Relaxed structures from a DFT study of cyclo[C(C(C)2)CHCHC(CH2)CHCH] adsorbed on Ru(0001)

They can include metastable forms and reference structures, such as a clean host or a free molecule. Learned potentials proposed many of the starting structures, and made any amorphous part.

A slab (C10H6Ru100), relaxed in rev-vdW-DF2 with the first 50 atoms held:
116
Lattice="13.5531 0 0 -6.7765 11.7373 0 0 0 22.5" pbc="T T F"
Ru 0 1.565 6
Ru 2.711 1.565 6
Ru 5.421 1.565 6
Ru 8.132 1.565 6
Ru 10.842 1.565 6
Ru -1.355 3.912 6
Ru 1.355 3.912 6
Ru 4.066 3.912 6
Ru 6.777 3.912 6
Ru 9.487 3.912 6
Ru -2.711 6.26 6
Ru 0 6.26 6
Ru 2.711 6.26 6
Ru 5.421 6.26 6
Ru 8.132 6.26 6
Ru -4.066 8.607 6
Ru -1.355 8.607 6
Ru 1.355 8.607 6
Ru 4.066 8.607 6
Ru 6.776 8.607 6
Ru -5.421 10.955 6
Ru -2.711 10.955 6
Ru 0 10.955 6
Ru 2.711 10.955 6
Ru 5.421 10.955 6
Ru 1.355 0.782 8.138
Ru 4.066 0.782 8.138
Ru 6.777 0.782 8.138
Ru 9.487 0.782 8.138
Ru 12.198 0.782 8.138
Ru 0 3.13 8.138
Ru 2.711 3.13 8.138
Ru 5.421 3.13 8.138
Ru 8.132 3.13 8.138
Ru 10.843 3.13 8.138
Ru -1.355 5.477 8.138
Ru 1.355 5.477 8.138
Ru 4.066 5.477 8.138
Ru 6.777 5.477 8.138
Ru 9.487 5.477 8.138
Ru -2.711 7.825 8.138
Ru 0 7.825 8.138
Ru 2.711 7.825 8.138
Ru 5.421 7.825 8.138
Ru 8.132 7.825 8.138
Ru -4.066 10.172 8.138
Ru -1.355 10.172 8.138
Ru 1.355 10.172 8.138
Ru 4.066 10.172 8.138
Ru 6.777 10.172 8.138
Ru -1.359 8.559 10.225
Ru -2.755 10.978 10.225
Ru -0.005 1.565 10.284
Ru 2.713 1.559 10.287
Ru 5.409 1.552 10.303
Ru 8.138 1.57 10.261
Ru 10.847 1.568 10.254
Ru -1.358 3.907 10.284
Ru 1.354 3.912 10.274
Ru 4.06 3.912 10.278
Ru 6.773 3.909 10.276
Ru 9.481 3.913 10.277
Ru -2.711 6.256 10.266
Ru -0.001 6.267 10.286
Ru 2.708 6.255 10.279
Ru 5.42 6.26 10.274
Ru 8.13 6.262 10.27
Ru -4.066 8.607 10.306
Ru 1.341 8.603 10.302
Ru 4.061 8.605 10.276
Ru 6.777 8.605 10.271
Ru 5.418 10.949 10.277
Ru -5.426 10.957 10.267
Ru 0.052 10.985 10.253
Ru 2.719 10.958 10.261
Ru -1.323 10.19 12.194
Ru 1.312 0.801 12.342
Ru 12.225 0.777 12.331
Ru 0.016 3.137 12.34
Ru 2.711 3.113 12.347
Ru 5.381 3.151 12.338
Ru 8.113 3.179 12.33
Ru 10.854 3.152 12.332
Ru -1.359 5.43 12.342
Ru 1.34 5.484 12.348
Ru 4.071 5.479 12.341
Ru 6.777 5.468 12.34
Ru 9.491 5.486 12.343
Ru 2.713 7.778 12.341
Ru 5.413 7.828 12.339
Ru 8.123 7.819 12.348
Ru 4.1 10.132 12.331
Ru 6.789 10.168 12.344
Ru 9.539 0.809 12.427
Ru 6.779 0.855 12.448
Ru -2.777 7.784 12.432
Ru -4.137 10.133 12.432
Ru 1.422 10.134 12.448
Ru 4.046 0.805 12.456
Ru 0.009 7.798 12.453
C -1.468 8.677 13.638
C -2.706 10.822 13.636
C -1.578 10.045 14.235
C 8.971 0.486 14.518
C 7.69 1.187 14.549
C 10.213 1.205 14.529
C -0.328 10.767 14.484
C 2.162 10.764 14.549
C 6.458 0.474 14.602
C 0.929 10.052 14.6
H 11.112 0.666 14.846
H 10.193 2.253 14.846
H 5.551 0.972 14.949
H 7.7 2.235 14.868
H 0.907 9.019 14.949
H 3.075 10.249 14.867

A slab (C10H6Ru100), relaxed in rev-vdW-DF2 with the first 50 atoms held:
116
Lattice="13.5531 0 0 -6.7765 11.7373 0 0 0 22.5" pbc="T T F"
Ru 0 1.565 6
Ru 2.711 1.565 6
Ru 5.421 1.565 6
Ru 8.132 1.565 6
Ru 10.842 1.565 6
Ru -1.355 3.912 6
Ru 1.355 3.912 6
Ru 4.066 3.912 6
Ru 6.777 3.912 6
Ru 9.487 3.912 6
Ru -2.711 6.26 6
Ru 0 6.26 6
Ru 2.711 6.26 6
Ru 5.421 6.26 6
Ru 8.132 6.26 6
Ru -4.066 8.607 6
Ru -1.355 8.607 6
Ru 1.355 8.607 6
Ru 4.066 8.607 6
Ru 6.776 8.607 6
Ru -5.421 10.955 6
Ru -2.711 10.955 6
Ru 0 10.955 6
Ru 2.711 10.955 6
Ru 5.421 10.955 6
Ru 1.355 0.782 8.138
Ru 4.066 0.782 8.138
Ru 6.777 0.782 8.138
Ru 9.487 0.782 8.138
Ru 12.198 0.782 8.138
Ru 0 3.13 8.138
Ru 2.711 3.13 8.138
Ru 5.421 3.13 8.138
Ru 8.132 3.13 8.138
Ru 10.843 3.13 8.138
Ru -1.355 5.477 8.138
Ru 1.355 5.477 8.138
Ru 4.066 5.477 8.138
Ru 6.777 5.477 8.138
Ru 9.487 5.477 8.138
Ru -2.711 7.825 8.138
Ru 0 7.825 8.138
Ru 2.711 7.825 8.138
Ru 5.421 7.825 8.138
Ru 8.132 7.825 8.138
Ru -4.066 10.172 8.138
Ru -1.355 10.172 8.138
Ru 1.355 10.172 8.138
Ru 4.066 10.172 8.138
Ru 6.777 10.172 8.138
Ru 0.015 1.559 10.25
Ru 4.064 8.547 10.231
Ru 2.656 10.982 10.231
Ru 5.454 10.973 10.236
Ru 2.714 1.568 10.273
Ru 5.419 1.568 10.278
Ru 8.125 1.566 10.253
Ru 10.842 1.556 10.302
Ru -1.356 3.908 10.283
Ru 1.355 3.911 10.281
Ru 4.068 3.908 10.279
Ru 6.782 3.916 10.281
Ru 9.478 3.908 10.275
Ru -2.715 6.259 10.265
Ru -0.001 6.257 10.271
Ru 2.707 6.26 10.281
Ru 5.418 6.256 10.252
Ru 8.124 6.254 10.275
Ru -4.071 8.611 10.282
Ru -1.36 8.608 10.27
Ru 1.363 8.612 10.286
Ru 6.77 8.61 10.304
Ru -5.419 10.97 10.25
Ru -2.712 10.953 10.281
Ru -0.005 10.951 10.281
Ru 4.039 10.158 12.203
Ru 1.353 0.78 12.335
Ru 4.065 0.778 12.338
Ru 6.771 0.82 12.334
Ru -0.01 3.106 12.338
Ru 2.708 3.128 12.339
Ru 5.426 3.13 12.341
Ru 8.138 3.117 12.345
Ru 10.833 3.156 12.343
Ru -1.367 5.438 12.332
Ru 1.378 5.416 12.331
Ru 4.098 5.452 12.335
Ru 6.77 5.488 12.344
Ru 9.484 5.472 12.34
Ru -2.753 7.834 12.332
Ru 8.155 7.8 12.345
Ru -4.093 10.173 12.34
Ru -1.397 10.219 12.332
Ru -0.074 7.781 12.406
Ru 9.529 0.795 12.463
Ru 12.187 0.819 12.454
Ru 2.704 7.737 12.466
Ru 5.457 7.851 12.463
Ru 6.809 10.14 12.456
Ru 1.271 10.208 12.465
C 5.404 9.519 13.724
C 4.173 11.652 13.726
C 4.251 10.275 14.269
C -0.77 7.377 14.498
C 1.755 7.388 14.526
C 0.473 8.093 14.492
C 2.992 9.548 14.505
C 0.503 9.555 14.528
C 2.988 8.104 14.613
C 1.739 10.265 14.61
H -0.754 6.327 14.813
H -1.669 7.917 14.813
H 1.739 6.341 14.851
H -0.411 10.064 14.855
H 3.891 7.606 14.97
H 1.76 11.296 14.969
